Relaxed surfaces of InAgMg2S4 (Cmmm)

Miller indices refer to the conventional cell with roughly a = 7.6 Å, b = 10.7 Å, c = 3.8 Å. A slab's termination, or an adsorbate's site, needn't be the most stable one. Unless it was free, the lattice is the bulk crystal's, which may come from another functional.

A (010) slab (3 Ag, 3 In, 6 Mg and 12 S atoms), relaxed in r2SCAN with the first 8 atoms held:
24
Lattice="3.75 0 0 0 7.569 0 0 0 27.7517" pbc="T T F"
Ag 0 0 12.529
S 1.875 1.967 12.529
In 0 3.785 12.529
S 1.875 5.602 12.529
S 0 0 15.223
Mg 1.875 1.892 15.193
S 0 3.785 15.164
Mg 1.875 5.677 15.193
S 1.875 1.791 7.165
Ag 0 3.785 7.194
S 1.875 5.778 7.165
In 0 0 7.336
Mg 1.875 1.906 9.817
Mg 1.875 5.663 9.817
S 0 0 9.885
S 0 3.785 9.877
S 1.875 1.819 17.817
S 1.875 5.751 17.817
In 0 0 17.886
Ag 0 3.785 17.984
Mg 1.875 1.973 20.334
Mg 1.875 5.596 20.334
S 0 0 20.533
S 0 3.785 20.683

A (201) slab (4 Ag, 4 In, 8 Mg and 16 S atoms), relaxed in r2SCAN with the first 16 atoms held:
32
Lattice="7.5353 0 0 -0.0015 7.5353 0 0 0 22.4971" pbc="T T F"
S 3.729 0.004 9.917
In 1.866 1.867 9.917
Mg 5.634 1.867 9.917
S 0.003 3.729 9.917
S 3.712 3.713 9.864
Mg 1.865 5.634 9.917
Ag 5.633 5.634 9.917
S 0.02 0.02 9.97
S 1.846 1.846 12.528
In 0 0 12.58
Mg 3.768 0 12.58
S 5.672 1.863 12.58
Mg -0.001 3.768 12.58
Ag 3.767 3.768 12.58
S 1.862 5.672 12.58
S 5.688 5.689 12.633
S 5.455 5.456 6.906
S 1.957 1.957 7.166
Ag 7.45 7.452 7.216
S 5.672 1.794 7.314
In 3.729 3.73 7.314
S 1.793 5.672 7.314
Mg 7.437 3.802 7.417
Mg 3.801 7.438 7.417
Mg 5.599 1.964 15.08
Mg 1.963 5.6 15.08
S 3.73 0.072 15.183
S 0.072 3.73 15.183
In 5.671 5.672 15.183
Ag 1.95 1.95 15.281
S 7.443 7.444 15.331
S 3.945 3.946 15.591

A (111) slab (8 Ag, 8 In, 16 Mg and 32 S atoms), relaxed in r2SCAN:
64
Lattice="7.5353 0 0 -3.7354 12.5269 0 0 0 27.2187" pbc="T T F"
S 1.958 4.723 7.448
S 0.088 10.944 7.359
Mg 1.681 9.168 7.851
S 5.93 3.898 8.08
Ag -1.319 9.101 8.059
S 3.733 10.386 8.051
In 3.987 5.236 8.645
Ag 1.977 2.639 8.706
Mg 0.113 5.469 8.908
In 1.926 12.094 8.932
Mg -1.769 11.956 9.017
S -2.141 7.258 9.369
S 0.075 1.106 9.566
S 1.678 7.545 9.585
S 3.806 1.123 9.707
Mg 5.73 2.898 10.344
Mg 3.736 9.081 10.387
Ag 0.048 9.176 10.589
S 3.804 4.661 11.161
S -1.842 10.759 11.218
S 1.985 10.952 11.221
S 0.049 4.611 11.28
In -1.855 6.241 11.944
In 0.039 0.075 12.02
Mg 1.903 6.255 12.014
Mg 3.771 0.065 12.062
S 3.795 7.936 12.724
S 5.706 1.727 12.793
S 1.865 1.656 12.883
S -0.038 7.888 12.873
Ag 3.744 3.441 13.536
Mg 0.033 3.439 13.583
Mg -1.903 9.644 13.636
Ag 1.922 9.642 13.683
S 5.704 5.195 14.345
S 3.801 11.428 14.336
S -0.04 11.356 14.426
S 1.871 5.147 14.495
In 1.827 0.482 15.199
Mg 5.631 0.492 15.157
Mg 3.763 6.829 15.204
In -0.014 6.843 15.274
S -1.918 8.473 15.939
S 3.681 2.131 15.998
S -0.027 2.325 16.001
S 1.862 8.422 16.058
Ag 5.619 3.908 16.63
Mg 1.93 4.003 16.831
Mg -0.064 10.185 16.874
S 1.86 11.96 17.511
S 3.988 5.539 17.633
S -1.944 11.978 17.653
S 0.272 5.825 17.85
Mg -0.1 1.127 18.202
In 3.74 0.989 18.287
Mg -1.982 7.614 18.311
Ag 3.689 10.444 18.512
In 1.679 7.847 18.574
S -0.264 9.185 19.139
S 1.933 2.697 19.167
Ag -0.55 3.982 19.16
Mg 3.985 3.915 19.367
S 3.708 8.361 19.771
S 5.578 2.14 19.859

A (221) slab (5 Ag, 5 In, 10 Mg and 20 S atoms), relaxed in r2SCAN with the first 16 atoms held:
40
Lattice="6.536 0 0 2.1533 9.7124 0 0 0 25.1825" pbc="T T F"
S 3.205 7.323 10.74
In 0 0 10.787
S 5.484 2.389 10.835
Ag 4.345 4.856 10.787
Mg 3.268 1.448 11.979
S 2.148 3.865 11.992
Mg 7.613 6.304 11.979
S 6.541 8.743 11.965
S 1.052 0.507 13.123
In 6.536 2.896 13.17
S 5.484 5.285 13.217
Ag 4.345 7.752 13.17
S 4.388 1.926 14.348
Mg 3.268 4.344 14.361
S 2.148 6.761 14.374
Mg 7.613 9.2 14.361
S 4.261 7.973 7.192
S 6.479 2.763 7.253
Mg 0.933 0.468 7.556
Mg 5.331 4.838 7.704
S 3.029 4.486 8.156
Ag 4.33 1.931 8.327
In 2.338 6.878 8.395
S 7.583 9.109 8.423
Mg 1.109 3.382 9.492
S 6.58 5.863 9.514
Mg 5.399 8.242 9.468
S 2.255 1.029 9.604
Ag 2.314 0.844 15.43
S 1.031 3.45 15.677
S 5.448 8.161 15.761
In 6.546 5.807 15.868
S 0.146 0.004 16.503
Mg 3.172 7.143 16.598
Mg 5.451 2.346 16.672
S 4.329 4.8 16.671
Ag 2.52 2.693 17.492
In 6.856 8.88 17.788
S 7.735 6.593 18.079
S 4.191 1.399 18.649
